Relaxed surfaces of TiVSe4 (P2/m)

Miller indices refer to the conventional cell with roughly a = 6.1 Å, b = 3.5 Å, c = 6.4 Å, beta = 90.2°. A slab's termination, or an adsorbate's site, needn't be the most stable one. Unless it was free, the lattice is the bulk crystal's, which may come from another functional.

A (001) slab (8 Se, 2 Ti and 2 V atoms, net moment 2.4 μB), relaxed in r2SCAN+rVV10:
12
Lattice="3.4645 0 0 0 6.0262 0 0 0 23.8762" pbc="T T F"
Se 0 2.038 7.35
Se 1.732 5.016 7.327
Ti 0 0.002 8.875
V 1.732 3.012 8.886
Se 1.732 1.007 10.423
Se 0 3.99 10.401
Se 0 2.011 13.476
Se 1.732 4.994 13.453
V 1.732 2.989 14.99
Ti 0 5.999 15.001
Se 1.732 0.985 16.549
Se 0 3.963 16.527
